Relaxed crystal structures

Ni6AlSi (P-6m2), relaxed in r2SCAN:
{"group": "P-6m2", "cell": {"a": 4.967, "c": 3.993}, "sites": [["Ni", "3j", 0.4991, 0.5009, 0], ["Ni", "3k", 0.8316, 0.1684, 0.5], ["Al", "1a", 0, 0, 0], ["Si", "1d", "1/3", "2/3", 0.5]]}

VNi6Al (Fm-3m), relaxed in r2SCAN:
{"group": "Fm-3m", "cell": {"a": 7.032}, "sites": [["Ni", "24d", 0, 0.25, 0.25], ["Al", "4a", 0, 0, 0], ["V", "4b", 0.5, 0.5, 0.5]]}

VNi6Al (P4/mmm), relaxed in r2SCAN:
{"group": "P4/mmm", "cell": {"a": 3.522, "c": 7.013}, "sites": [["V", "1a", 0, 0, 0], ["Ni", "1c", 0.5, 0.5, 0], ["Ni", "1d", 0.5, 0.5, 0.5], ["Ni", "4i", 0, 0.5, 0.2445], ["Al", "1b", 0, 0, 0.5]]}

Ni6SiB (Pmc21), relaxed in r2SCAN:
{"group": "Pmc2_1", "cell": {"a": 6.878, "b": 4.64, "c": 5.028}, "sites": [["Ni", "4c", 0.189, 0.0693, 0.18], ["Ni", "4c", 0.2705, 0.4318, 0.8198], ["Ni", "2a", 0, 0.654, 0.0154], ["Ni", "2b", 0.5, 0.8163, 0.0233], ["B", "2a", 0, 0.21, 0.8948], ["Si", "2b", 0.5, 0.2898, 0.0947]]}

Ni3Si (Pm-3m), no spin, relaxed in r2SCAN:
{"group": "Pm-3m", "cell": {"a": 3.465}, "sites": [["Ni", "3c", 0, 0.5, 0.5], ["Si", "1a", 0, 0, 0]]}

Ni6AlSi (Fm-3m), relaxed in r2SCAN:
{"group": "Fm-3m", "cell": {"a": 6.987}, "sites": [["Ni", "24d", 0, 0.25, 0.25], ["Al", "4a", 0, 0, 0], ["Si", "4b", 0.5, 0.5, 0.5]]}

VNi6Si (P4/mmm), relaxed in r2SCAN:
{"group": "P4/mmm", "cell": {"a": 3.495, "c": 6.969}, "sites": [["V", "1a", 0, 0, 0], ["Ni", "1c", 0.5, 0.5, 0], ["Ni", "1d", 0.5, 0.5, 0.5], ["Ni", "4i", 0, 0.5, 0.2518], ["Si", "1b", 0, 0, 0.5]]}
